Relaxed structures from a DFT study of Cr on Mo's site beside a vacancy of Te in free-standing monolayer 2H-MoTe2

They can include metastable forms and reference structures, such as a clean host or a free molecule. Learned potentials proposed many of the starting structures, and made any amorphous part.

A slab (CrMo35Te71, charge +1, net moment 3 μB), relaxed in HSE06:
107
Lattice="21.0747 0 0 -10.5374 18.2512 0 0 0 20" pbc="T T F"
Te -1.777 5.155 8.136
Te -8.683 17.169 8.118
Te 3.538 2.035 8.219
Te 17.526 2.018 8.209
Te 1.784 5.129 8.176
Te 10.54 14.169 8.246
Te -5.224 17.223 8.247
Te 5.214 17.214 8.23
Te 8.692 17.174 8.161
Te 7.041 2.038 8.26
Te 10.535 2.035 8.28
Te 14.031 2.034 8.258
Te 5.269 5.084 8.29
Te 8.782 5.08 8.289
Te 12.294 5.079 8.289
Te 15.809 5.086 8.28
Te -3.524 8.127 8.28
Te 0.003 8.116 8.302
Te 3.525 8.124 8.279
Te 7.031 8.116 8.287
Te 10.537 8.111 8.295
Te 14.044 8.118 8.283
Te -5.263 11.145 8.29
Te 5.262 11.141 8.289
Te 8.778 11.142 8.287
Te 12.297 11.14 8.284
Te -1.755 11.155 8.278
Te 1.755 11.154 8.281
Te -7.003 14.161 8.26
Te -3.502 14.184 8.275
Te -0.001 14.188 8.284
Te 3.501 14.181 8.278
Te 7.001 14.159 8.258
Te -1.746 17.235 8.272
Te 1.743 17.235 8.274
Te -0.009 2 8.438
Mo -1.826 3.234 9.929
Cr 10.582 17.916 9.858
Mo 14.05 0.004 10.048
Mo 5.274 3.033 10.047
Mo 15.8 3.038 10.037
Mo 1.799 3.185 9.955
Mo -0.004 6.003 10.03
Mo -8.775 15.202 10.018
Mo 8.775 15.183 10.02
Mo -7.011 18.246 9.995
Mo 6.967 18.231 10
Mo 7.034 0.012 10.051
Mo 10.535 0.005 10.066
Mo 8.776 3.045 10.07
Mo 12.297 3.041 10.067
Mo -3.458 6.077 10.054
Mo 3.47 6.088 10.064
Mo 7.024 6.097 10.077
Mo 10.538 6.084 10.081
Mo 14.058 6.098 10.073
Mo -1.774 9.133 10.068
Mo 1.779 9.13 10.071
Mo 5.274 9.115 10.081
Mo 8.781 9.124 10.083
Mo 12.296 9.122 10.082
Mo 15.797 9.116 10.079
Mo -3.505 12.165 10.074
Mo -0.001 12.158 10.074
Mo 3.507 12.162 10.075
Mo 7.016 12.158 10.072
Mo 10.541 12.169 10.063
Mo 14.053 12.158 10.071
Mo -5.265 15.208 10.05
Mo -1.758 15.211 10.067
Mo 1.755 15.209 10.067
Mo 5.263 15.215 10.05
Te 3.452 2.037 11.784
Te 14.064 2.029 11.845
Te 17.629 2.038 11.774
Te 5.251 5.063 11.835
Te 15.832 5.062 11.829
Te 0.001 8.074 11.814
Te -7.034 14.208 11.837
Te 7.03 14.205 11.84
Te 10.542 14.218 11.825
Te 1.759 17.244 11.848
Te 5.257 17.242 11.837
Te -8.794 17.292 11.788
Te -5.273 17.252 11.82
Te 8.797 17.296 11.751
Te 7.016 2.029 11.852
Te 10.537 2.031 11.857
Te -1.721 5.048 11.882
Te 1.724 5.051 11.868
Te 8.778 5.069 11.865
Te 12.303 5.068 11.861
Te -3.509 8.098 11.856
Te 3.512 8.105 11.866
Te 7.027 8.112 11.877
Te 10.538 8.11 11.872
Te 14.049 8.11 11.876
Te -1.755 11.149 11.868
Te 1.754 11.15 11.867
Te -5.266 11.153 11.863
Te 5.266 11.151 11.866
Te 8.784 11.16 11.861
Te 12.292 11.158 11.863
Te -3.518 14.201 11.854
Te -0.002 14.196 11.855
Te 3.516 14.199 11.852
Te -1.76 17.243 11.852

A slab (CrMo35Te71, charge +1, net moment 3 μB), relaxed in HSE06:
107
Lattice="21.0747 0 0 -10.5374 18.2512 0 0 0 20" pbc="T T F"
Te 3.57 2.012 8.109
Te 17.507 2.012 8.113
Te -1.753 5.107 8.088
Te 1.756 5.106 8.094
Te 7.071 2.015 8.17
Te 10.537 2.028 8.234
Te 14.008 2.017 8.171
Te 8.781 5.071 8.195
Te 12.294 5.071 8.198
Te -3.518 8.14 8.177
Te 3.518 8.144 8.172
Te 7.028 8.111 8.193
Te 10.537 8.105 8.232
Te 14.046 8.112 8.192
Te -5.264 11.15 8.234
Te 5.264 11.147 8.233
Te 8.782 11.148 8.202
Te 12.293 11.148 8.204
Te -1.753 11.16 8.19
Te 1.754 11.162 8.191
Te -7.022 14.185 8.201
Te -3.51 14.194 8.2
Te 0 14.189 8.232
Te 3.511 14.193 8.199
Te 7.022 14.181 8.202
Te 10.54 14.193 8.222
Te -5.244 17.246 8.245
Te -1.743 17.228 8.195
Te 1.747 17.229 8.199
Te 5.241 17.241 8.238
Te -8.744 17.252 8.152
Te 8.739 17.251 8.165
Te 5.236 5.056 8.314
Te 15.836 5.058 8.306
Te 0.003 8.075 8.309
Mo 7.083 0.03 10
Mo 14.006 0.029 10
Mo 3.516 0.063 9.999
Mo 17.544 0.055 9.999
Te 0.007 2.009 9.999
Mo 5.314 2.895 10
Mo 15.761 2.907 10
Mo 12.316 3.049 10
Mo 8.759 3.054 10
Mo 2.208 3.31 10
Mo 18.878 3.317 10
Mo -0.002 5.899 10
Mo 7.067 6.112 10
Mo 10.536 6.051 10
Mo 14.014 6.113 10
Mo -3.379 6.159 10
Mo 3.375 6.171 10
Mo 5.268 9.09 10
Mo 8.762 9.134 10
Mo 12.313 9.131 10
Mo 15.804 9.091 10
Mo -1.824 9.162 10
Mo 1.829 9.164 10
Mo 0 12.137 10
Mo -3.483 12.18 10
Mo 3.485 12.181 10
Mo 7.038 12.164 9.999
Mo 10.536 12.154 9.999
Mo 14.036 12.168 9.999
Mo -8.763 15.209 9.999
Mo -5.267 15.184 9.999
Mo -1.774 15.218 10
Mo 1.776 15.216 10
Mo 5.265 15.186 9.999
Mo 8.765 15.205 9.999
Cr 10.547 17.678 10
Mo 0 18.223 10
Te 5.236 5.056 11.686
Te 15.836 5.058 11.694
Te 0.003 8.075 11.691
Te 7.07 2.015 11.83
Te 10.537 2.028 11.766
Te 14.008 2.016 11.829
Te 8.781 5.071 11.805
Te 12.294 5.071 11.802
Te -3.518 8.14 11.823
Te 3.518 8.144 11.828
Te 7.028 8.111 11.806
Te 10.537 8.105 11.768
Te 14.046 8.113 11.807
Te -5.264 11.15 11.766
Te 5.264 11.148 11.766
Te 8.782 11.148 11.797
Te 12.293 11.148 11.795
Te -1.753 11.16 11.809
Te 1.754 11.162 11.809
Te -7.022 14.185 11.798
Te -3.51 14.194 11.799
Te 0 14.19 11.768
Te 3.511 14.193 11.8
Te 7.022 14.182 11.797
Te 10.54 14.193 11.776
Te -5.245 17.246 11.754
Te -1.743 17.228 11.804
Te 1.748 17.229 11.801
Te 5.242 17.241 11.761
Te -8.743 17.251 11.847
Te 8.739 17.251 11.833
Te 3.57 2.011 11.891
Te 17.507 2.011 11.887
Te -1.753 5.107 11.912
Te 1.756 5.106 11.907

A slab (CrMo35Te71, charge +1, net moment 5 μB), relaxed in HSE06:
107
Lattice="21.0747 0 0 -10.5374 18.2512 0 0 0 20" pbc="T T F"
Te -1.777 5.157 8.128
Te 1.778 5.157 8.129
Te -8.671 17.166 8.146
Te 8.671 17.166 8.145
Te 3.545 2.009 8.202
Te 7.04 2.034 8.247
Te 14.035 2.034 8.247
Te 17.53 2.009 8.202
Te -6.997 14.157 8.249
Te 6.998 14.157 8.249
Te 10.538 14.173 8.236
Te -5.207 17.208 8.213
Te 5.207 17.208 8.213
Te 10.537 2.035 8.254
Te 5.263 5.087 8.26
Te 8.781 5.079 8.271
Te 12.294 5.079 8.271
Te 15.812 5.087 8.26
Te -3.524 8.129 8.267
Te 0 8.124 8.284
Te 3.524 8.129 8.267
Te 7.03 8.118 8.267
Te 10.538 8.113 8.273
Te 14.045 8.118 8.267
Te -5.262 11.144 8.272
Te 5.262 11.143 8.272
Te 8.778 11.143 8.275
Te 12.297 11.143 8.275
Te -1.754 11.157 8.266
Te 1.754 11.157 8.266
Te -3.499 14.181 8.267
Te 0 14.188 8.266
Te 3.499 14.18 8.267
Te -1.742 17.234 8.26
Te 1.742 17.234 8.26
Te 0 2.012 8.452
Mo -1.842 3.242 9.927
Mo 1.842 3.242 9.927
Cr 10.536 17.902 9.856
Mo 7.024 -0.001 10.035
Mo 10.537 0.014 10.049
Mo 14.05 -0.001 10.035
Mo 5.269 3.046 10.023
Mo 8.784 3.04 10.048
Mo 12.291 3.04 10.048
Mo 15.806 3.046 10.023
Mo 0 6.021 10.017
Mo -3.466 6.079 10.04
Mo 3.466 6.079 10.04
Mo -5.26 15.216 10.041
Mo 5.26 15.216 10.04
Mo 8.768 15.179 10.014
Mo 12.307 15.179 10.014
Mo -6.945 18.222 9.994
Mo 6.946 18.222 9.994
Mo 7.014 6.095 10.054
Mo 10.537 6.089 10.06
Mo 14.061 6.095 10.054
Mo -1.772 9.134 10.055
Mo 1.773 9.134 10.055
Mo 5.278 9.12 10.064
Mo 8.783 9.12 10.065
Mo 12.293 9.12 10.065
Mo 15.797 9.12 10.064
Mo -7.013 12.154 10.06
Mo -3.507 12.159 10.062
Mo 0 12.164 10.061
Mo 3.508 12.159 10.062
Mo 7.013 12.154 10.06
Mo 10.538 12.172 10.052
Mo -1.75 15.208 10.054
Mo 1.75 15.208 10.054
Te 3.458 2.031 11.765
Te 7.013 2.032 11.823
Te 10.538 2.034 11.844
Te 14.062 2.032 11.823
Te 17.617 2.031 11.764
Te 5.245 5.065 11.817
Te 8.775 5.069 11.84
Te 12.3 5.069 11.84
Te 15.83 5.065 11.817
Te -3.511 8.102 11.842
Te 0 8.082 11.805
Te 3.511 8.102 11.842
Te 8.783 11.155 11.847
Te 12.292 11.155 11.847
Te -7.024 14.199 11.831
Te -3.512 14.197 11.839
Te 0 14.196 11.848
Te 3.512 14.196 11.839
Te 7.024 14.199 11.83
Te 10.537 14.216 11.82
Te -5.244 17.236 11.834
Te -1.755 17.245 11.833
Te 1.755 17.245 11.833
Te 5.244 17.236 11.834
Te -8.775 17.285 11.755
Te 8.774 17.284 11.756
Te -1.727 5.058 11.871
Te 1.727 5.058 11.872
Te 7.027 8.109 11.858
Te 10.538 8.108 11.857
Te 14.048 8.109 11.858
Te -5.264 11.149 11.855
Te 5.264 11.149 11.855
Te -1.754 11.15 11.855
Te 1.754 11.15 11.854

A slab (CrMo35Te71, charge +1, net moment 1 μB), relaxed in HSE06:
107
Lattice="21.0747 0 0 -10.5374 18.2512 0 0 0 20" pbc="T T F"
Te -8.683 17.169 8.126
Te 8.68 17.168 8.126
Te 3.539 2.027 8.204
Te 7.039 2.039 8.246
Te 14.036 2.038 8.246
Te 17.534 2.026 8.207
Te -1.785 5.136 8.159
Te 1.786 5.136 8.16
Te -6.998 14.159 8.243
Te 6.998 14.158 8.244
Te 10.538 14.175 8.239
Te -5.22 17.218 8.226
Te 5.218 17.217 8.225
Te 10.537 2.038 8.262
Te 5.265 5.087 8.273
Te 8.781 5.082 8.271
Te 12.294 5.081 8.272
Te 15.81 5.087 8.274
Te -3.523 8.126 8.268
Te 0 8.11 8.295
Te 3.524 8.127 8.267
Te 7.03 8.119 8.269
Te 10.538 8.115 8.277
Te 14.046 8.119 8.269
Te -5.261 11.144 8.275
Te 5.261 11.143 8.274
Te 8.777 11.145 8.269
Te 12.298 11.145 8.27
Te -1.754 11.152 8.268
Te 1.754 11.152 8.268
Te -3.5 14.182 8.263
Te 0 14.188 8.27
Te 3.5 14.182 8.263
Te -1.744 17.236 8.257
Te 1.744 17.236 8.258
Te -0.001 1.993 8.482
Cr 10.535 17.871 9.861
Mo 7.031 0.009 10.035
Mo 10.537 0.009 10.049
Mo 14.045 0.009 10.036
Mo 5.269 3.037 10.031
Mo 15.803 3.038 10.031
Mo -1.827 3.208 9.952
Mo 1.827 3.205 9.952
Mo 0 6.002 10.029
Mo 10.537 12.168 10.048
Mo -8.762 15.192 10.007
Mo -5.264 15.208 10.037
Mo 5.262 15.209 10.038
Mo 8.763 15.192 10.007
Mo -6.984 18.241 9.989
Mo 6.981 18.239 9.989
Mo 8.778 3.046 10.051
Mo 12.296 3.045 10.051
Mo -3.469 6.089 10.052
Mo 3.469 6.09 10.052
Mo 7.023 6.098 10.059
Mo 10.537 6.087 10.062
Mo 14.053 6.099 10.059
Mo -1.775 9.129 10.06
Mo 1.777 9.129 10.06
Mo 5.275 9.118 10.066
Mo 8.78 9.126 10.065
Mo 12.295 9.125 10.065
Mo 15.8 9.118 10.066
Mo -7.018 12.159 10.057
Mo -3.505 12.163 10.061
Mo 0 12.159 10.062
Mo 3.506 12.163 10.061
Mo 7.017 12.158 10.057
Mo -1.755 15.211 10.052
Mo 1.755 15.21 10.052
Te 3.463 2.031 11.778
Te 7.017 2.031 11.832
Te 10.537 2.034 11.84
Te 14.057 2.031 11.833
Te 17.61 2.032 11.777
Te 5.253 5.066 11.82
Te 8.777 5.071 11.846
Te 12.298 5.071 11.845
Te 15.822 5.066 11.821
Te 0.001 8.076 11.808
Te 8.784 11.161 11.847
Te 12.291 11.161 11.847
Te -7.028 14.203 11.828
Te -3.514 14.2 11.839
Te 0 14.198 11.842
Te 3.514 14.199 11.839
Te 7.028 14.203 11.828
Te 10.538 14.222 11.805
Te -5.261 17.245 11.815
Te -1.758 17.245 11.835
Te 1.757 17.245 11.834
Te 5.259 17.244 11.817
Te -8.783 17.285 11.768
Te 8.78 17.284 11.769
Te -1.736 5.058 11.874
Te 1.736 5.058 11.872
Te -3.514 8.109 11.852
Te 3.515 8.109 11.853
Te 7.029 8.113 11.86
Te 10.538 8.113 11.854
Te 14.046 8.114 11.861
Te -5.266 11.154 11.851
Te -1.754 11.15 11.855
Te 1.754 11.151 11.855
Te 5.266 11.153 11.851

A slab (CrMo35Te71, net moment 4 μB), relaxed in HSE06:
107
Lattice="21.0747 0 0 -10.5374 18.2512 0 0 0 20" pbc="T T F"
Te 3.559 1.994 8.113
Te 17.483 2.002 8.14
Te -1.767 5.111 8.086
Te 1.748 5.088 8.108
Te -8.689 17.209 8.125
Te 7.066 2.012 8.17
Te 10.529 2.027 8.234
Te 14.007 2.022 8.191
Te 8.775 5.073 8.196
Te 12.287 5.076 8.2
Te -3.519 8.144 8.178
Te 3.514 8.137 8.172
Te 7.023 8.11 8.193
Te 10.53 8.115 8.235
Te 14.042 8.121 8.195
Te -5.255 11.149 8.233
Te 5.264 11.146 8.234
Te -1.745 11.153 8.19
Te 1.756 11.156 8.189
Te 8.779 11.162 8.207
Te 12.295 11.157 8.203
Te -6.986 14.166 8.186
Te -3.492 14.184 8.196
Te 0.005 14.184 8.231
Te 3.512 14.19 8.208
Te 7.014 14.189 8.191
Te -1.734 17.222 8.191
Te 1.744 17.227 8.196
Te 5.216 17.223 8.207
Te 8.732 17.273 8.219
Te 5.228 5.046 8.316
Te 15.823 5.085 8.281
Te 0.004 8.069 8.305
Te 10.555 14.217 8.251
Te -5.229 17.234 8.263
Mo 7.11 0.029 9.999
Mo 14.005 0.002 9.999
Mo 17.447 0.04 10.001
Mo 3.516 0.052 10.001
Te -0.014 1.95 10.006
Mo 5.303 2.881 9.999
Mo 15.757 2.976 9.999
Mo 8.752 3.056 9.999
Mo 12.297 3.055 9.998
Mo 2.183 3.27 10
Mo 18.896 3.335 10.001
Mo -0.011 5.904 10
Mo 7.062 6.111 9.998
Mo 10.53 6.058 9.998
Mo 14.013 6.118 9.998
Mo -3.415 6.166 9.999
Mo 3.371 6.168 9.999
Mo 5.264 9.085 9.999
Mo 8.75 9.141 9.999
Mo 12.311 9.142 9.999
Mo 15.806 9.098 9.998
Mo -1.817 9.157 9.999
Mo 1.827 9.161 9.999
Mo 0.006 12.132 9.999
Mo -3.469 12.176 9.999
Mo 3.484 12.171 9.999
Mo 7.029 12.179 10
Mo 10.543 12.153 10
Mo 14.048 12.167 9.999
Mo -8.679 15.2 10.001
Mo -5.244 15.153 10
Mo -1.765 15.213 9.999
Mo 1.771 15.216 9.999
Mo 5.268 15.197 10
Mo 8.725 15.195 10.001
Cr 10.651 17.623 10.003
Mo 0.001 18.218 9.999
Te 5.228 5.046 11.681
Te 15.823 5.085 11.716
Te 0.004 8.07 11.693
Te 10.555 14.215 11.75
Te -5.228 17.234 11.737
Te 7.067 2.013 11.828
Te 10.529 2.027 11.763
Te 14.007 2.022 11.807
Te 8.775 5.074 11.801
Te 12.287 5.076 11.797
Te -3.519 8.145 11.819
Te 3.515 8.137 11.825
Te 7.023 8.11 11.804
Te 10.53 8.115 11.762
Te 14.042 8.12 11.801
Te -5.254 11.149 11.764
Te 5.264 11.145 11.764
Te -1.745 11.153 11.807
Te 1.756 11.156 11.809
Te 8.779 11.161 11.792
Te 12.295 11.156 11.796
Te -6.985 14.164 11.814
Te -3.491 14.184 11.803
Te 0.005 14.184 11.768
Te 3.512 14.189 11.791
Te 7.013 14.188 11.81
Te -1.734 17.222 11.807
Te 1.744 17.227 11.802
Te 5.215 17.223 11.793
Te 8.73 17.272 11.785
Te 3.561 1.995 11.887
Te 17.481 2.003 11.86
Te -1.768 5.113 11.914
Te 1.749 5.089 11.891
Te -8.687 17.206 11.879

A slab (CrMo35Te71, net moment 6 μB), relaxed in HSE06:
107
Lattice="21.0747 0 0 -10.5374 18.2512 0 0 0 20" pbc="T T F"
Te -1.758 5.118 8.095
Te 1.758 5.116 8.096
Te 3.576 1.988 8.159
Te 7.055 2.024 8.205
Te 10.538 2.03 8.211
Te 14.021 2.024 8.206
Te 17.5 1.986 8.161
Te 8.782 5.075 8.211
Te 12.294 5.075 8.211
Te -3.52 8.143 8.189
Te 3.519 8.142 8.189
Te 7.029 8.118 8.204
Te 10.538 8.115 8.219
Te 14.046 8.119 8.204
Te -5.257 11.147 8.214
Te 5.257 11.146 8.214
Te -1.75 11.155 8.198
Te 1.75 11.155 8.198
Te 8.778 11.156 8.215
Te 12.297 11.156 8.215
Te -6.996 14.168 8.195
Te -3.499 14.184 8.215
Te 0 14.185 8.214
Te 3.499 14.183 8.215
Te 6.995 14.166 8.195
Te 10.538 14.204 8.227
Te -8.676 17.223 8.191
Te -5.199 17.21 8.192
Te -1.737 17.229 8.206
Te 1.738 17.229 8.206
Te 5.198 17.208 8.191
Te 8.673 17.22 8.189
Te 5.247 5.084 8.259
Te 15.829 5.085 8.258
Te 0 8.083 8.282
Mo 3.656 0.003 10
Mo 10.537 -0.002 10
Te 0 1.891 9.998
Mo 5.299 3.005 10
Mo 8.79 3.044 10
Mo 12.285 3.044 10
Mo 15.777 3.006 10
Mo 2.131 3.327 10
Mo 18.945 3.332 10
Mo 0 5.951 10
Mo 7.037 6.106 10
Mo 10.538 6.081 10
Mo 14.039 6.106 10
Mo -3.435 6.151 10
Mo 3.435 6.15 10
Mo 5.271 9.117 10
Mo 8.775 9.13 10
Mo 12.3 9.13 10
Mo 15.804 9.119 10
Mo -1.801 9.151 10
Mo 1.802 9.151 10
Mo -7.004 12.158 10
Mo -3.493 12.159 10
Mo 0 12.153 10
Mo 3.493 12.158 10
Mo 7.005 12.157 10
Mo 10.537 12.168 10
Mo -8.72 15.157 10
Mo -5.257 15.2 10
Mo -1.748 15.207 10
Mo 1.748 15.206 10
Mo 5.256 15.2 10
Mo 8.72 15.156 10
Cr 10.535 17.55 9.999
Mo -3.48 18.239 10
Mo 3.482 18.239 10
Mo 6.881 18.248 10
Te 5.247 5.084 11.742
Te 15.829 5.085 11.742
Te 0 8.083 11.718
Te 3.576 1.988 11.841
Te 7.055 2.024 11.795
Te 10.538 2.03 11.79
Te 14.022 2.024 11.795
Te 17.5 1.986 11.839
Te 8.782 5.075 11.79
Te 12.294 5.075 11.79
Te -3.52 8.143 11.811
Te 3.519 8.142 11.811
Te 7.029 8.118 11.797
Te 10.538 8.115 11.782
Te 14.046 8.119 11.797
Te -5.257 11.147 11.786
Te 5.257 11.146 11.786
Te -1.75 11.155 11.802
Te 1.75 11.155 11.803
Te 8.778 11.156 11.786
Te 12.297 11.156 11.785
Te -6.996 14.168 11.805
Te -3.5 14.184 11.786
Te 0 14.185 11.787
Te 3.499 14.183 11.786
Te 6.996 14.167 11.805
Te 10.538 14.204 11.772
Te -8.676 17.223 11.808
Te -5.2 17.21 11.808
Te -1.737 17.229 11.795
Te 1.738 17.229 11.795
Te 5.199 17.208 11.809
Te 8.674 17.22 11.809
Te -1.758 5.117 11.905
Te 1.758 5.115 11.904

A slab (CrMo35Te71, net moment 4 μB), relaxed in HSE06:
107
Lattice="21.0747 0 0 -10.5374 18.2512 0 0 0 20" pbc="T T F"
Te -1.776 5.146 8.145
Te -8.703 17.182 8.129
Te 3.57 2.024 8.174
Te 7.055 2.026 8.242
Te 17.532 2.007 8.212
Te 1.769 5.146 8.158
Te 10.542 14.177 8.247
Te -5.224 17.221 8.239
Te 5.208 17.209 8.227
Te 8.681 17.17 8.157
Te 10.539 2.032 8.273
Te 14.035 2.03 8.251
Te 5.261 5.076 8.291
Te 8.783 5.077 8.273
Te 12.296 5.077 8.28
Te 15.812 5.079 8.276
Te -3.522 8.125 8.279
Te 0.001 8.123 8.296
Te 3.52 8.139 8.257
Te 7.027 8.117 8.275
Te 10.536 8.113 8.288
Te 14.046 8.117 8.277
Te -5.264 11.148 8.288
Te 5.26 11.144 8.283
Te 8.777 11.146 8.279
Te 12.297 11.146 8.283
Te -1.756 11.156 8.273
Te 1.752 11.161 8.273
Te -7.005 14.171 8.255
Te -3.502 14.184 8.272
Te -0.002 14.188 8.279
Te 3.498 14.181 8.27
Te 6.997 14.159 8.257
Te -1.74 17.229 8.261
Te 1.743 17.23 8.266
Te 0.02 2.005 8.439
Mo -1.828 3.212 9.932
Mo 1.895 3.175 9.925
Cr 10.554 17.923 9.86
Mo 3.551 0.003 9.991
Mo 7.051 0.007 10.041
Mo 14.043 0.001 10.043
Mo 5.284 2.994 10.026
Mo 15.799 3.03 10.032
Mo -0.012 6.026 10.026
Mo 3.451 6.118 10.039
Mo -8.771 15.199 10.018
Mo -5.262 15.205 10.046
Mo 5.253 15.211 10.047
Mo 8.768 15.184 10.019
Mo 6.96 18.209 10.001
Mo 10.538 -0.002 10.057
Mo 8.779 3.046 10.056
Mo 12.3 3.04 10.057
Mo -3.466 6.077 10.05
Mo 7.033 6.097 10.059
Mo 10.536 6.08 10.069
Mo 14.057 6.095 10.064
Mo -1.772 9.138 10.064
Mo 1.781 9.14 10.06
Mo 5.267 9.115 10.068
Mo 8.776 9.127 10.072
Mo 12.296 9.123 10.074
Mo 15.797 9.118 10.074
Mo -7.022 12.166 10.067
Mo -3.502 12.165 10.07
Mo -0.003 12.16 10.068
Mo 3.503 12.166 10.067
Mo 7.016 12.156 10.066
Mo 10.535 12.17 10.058
Mo -1.755 15.211 10.061
Mo 1.754 15.207 10.061
Te 3.467 2.036 11.796
Te 7.023 2.023 11.841
Te 10.537 2.03 11.842
Te 14.061 2.026 11.837
Te 17.622 2.026 11.77
Te 1.735 5.042 11.841
Te 5.238 5.054 11.791
Te 12.301 5.067 11.849
Te 15.83 5.057 11.821
Te -3.509 8.099 11.849
Te 0.005 8.084 11.808
Te -7.033 14.216 11.836
Te -3.516 14.201 11.847
Te -0.002 14.196 11.849
Te 3.511 14.196 11.848
Te 7.024 14.201 11.835
Te 10.543 14.223 11.82
Te -1.755 17.241 11.846
Te 1.756 17.241 11.842
Te 5.246 17.235 11.834
Te -8.809 17.309 11.775
Te -5.267 17.252 11.814
Te 8.782 17.289 11.755
Te -1.723 5.046 11.871
Te 8.774 5.067 11.852
Te 3.507 8.107 11.858
Te 7.022 8.107 11.861
Te 10.535 8.109 11.857
Te 14.048 8.109 11.867
Te 5.262 11.148 11.854
Te -5.267 11.156 11.855
Te -1.755 11.151 11.864
Te 1.753 11.152 11.86
Te 8.782 11.159 11.855
Te 12.291 11.16 11.854

A slab (CrMo35Te71, net moment 2 μB), relaxed in HSE06:
107
Lattice="21.0747 0 0 -10.5374 18.2512 0 0 0 20" pbc="T T F"
Te 3.572 2.005 8.107
Te 17.504 2.004 8.106
Te -1.757 5.088 8.095
Te 1.758 5.087 8.097
Te 7.071 2.013 8.166
Te 14.004 2.013 8.164
Te 8.781 5.073 8.191
Te 12.294 5.073 8.191
Te -3.515 8.135 8.167
Te 3.515 8.136 8.167
Te 7.028 8.113 8.189
Te 14.047 8.113 8.188
Te -1.749 11.15 8.184
Te 1.75 11.151 8.184
Te 8.781 11.164 8.199
Te 12.293 11.163 8.199
Te -6.992 14.177 8.177
Te -3.498 14.184 8.194
Te 0 14.181 8.245
Te 3.499 14.184 8.194
Te 6.994 14.178 8.177
Te -8.719 17.242 8.155
Te -1.741 17.222 8.189
Te 1.742 17.222 8.19
Te 8.721 17.245 8.158
Te 10.538 2.025 8.253
Te 5.237 5.054 8.326
Te 15.839 5.053 8.326
Te 0.001 8.059 8.322
Te 10.537 8.116 8.253
Te -5.261 11.145 8.254
Te 5.261 11.145 8.253
Te 10.538 14.238 8.29
Te -5.235 17.234 8.265
Te 5.235 17.233 8.261
Mo 7.108 0.033 10
Mo 13.971 0.033 10
Mo 3.529 0.078 10.002
Mo 17.54 0.078 10.002
Te -0.002 1.99 10.005
Mo 5.317 2.882 10
Mo 15.757 2.88 10
Mo 8.745 3.063 10
Mo 12.332 3.062 9.999
Mo 2.205 3.287 10.001
Mo 18.866 3.29 10.001
Mo 0 5.871 10
Mo 10.538 6.038 10
Mo 7.08 6.121 10
Mo 13.995 6.121 9.999
Mo -3.364 6.173 9.999
Mo 3.366 6.173 10
Mo 5.265 9.068 10
Mo 15.811 9.067 10
Mo -1.835 9.162 9.999
Mo 1.836 9.163 10
Mo 8.742 9.152 10.001
Mo 12.334 9.151 10.001
Mo 0 12.113 10
Mo 10.537 12.137 10.002
Mo -3.459 12.18 10
Mo 3.46 12.18 10
Mo 7.047 12.186 10.001
Mo 14.028 12.186 10.002
Mo -5.252 15.146 10.002
Mo 5.252 15.149 10.001
Mo -8.655 15.23 10.003
Mo -1.782 15.219 10
Mo 1.782 15.219 10
Mo 8.657 15.229 10.002
Cr 10.542 17.646 10.003
Mo 0 18.197 10
Te 10.538 2.026 11.746
Te 5.237 5.054 11.674
Te 15.839 5.053 11.673
Te 0.001 8.06 11.677
Te 10.537 8.115 11.748
Te -5.26 11.144 11.747
Te 5.261 11.145 11.748
Te 10.538 14.238 11.716
Te -5.234 17.234 11.738
Te 5.234 17.234 11.741
Te 7.072 2.014 11.834
Te 14.004 2.013 11.835
Te 8.782 5.073 11.808
Te 12.294 5.073 11.808
Te -3.514 8.135 11.832
Te 3.515 8.136 11.832
Te 7.028 8.113 11.811
Te 14.048 8.112 11.812
Te -1.749 11.15 11.816
Te 1.75 11.15 11.816
Te 8.781 11.163 11.804
Te 12.294 11.162 11.804
Te -6.991 14.177 11.827
Te -3.497 14.184 11.808
Te 0 14.181 11.755
Te 3.498 14.184 11.807
Te 6.993 14.178 11.826
Te -1.74 17.222 11.812
Te 1.742 17.222 11.81
Te 8.72 17.245 11.847
Te 3.573 2.006 11.895
Te 17.502 2.006 11.896
Te -1.758 5.09 11.905
Te 1.758 5.089 11.904
Te -8.718 17.242 11.851
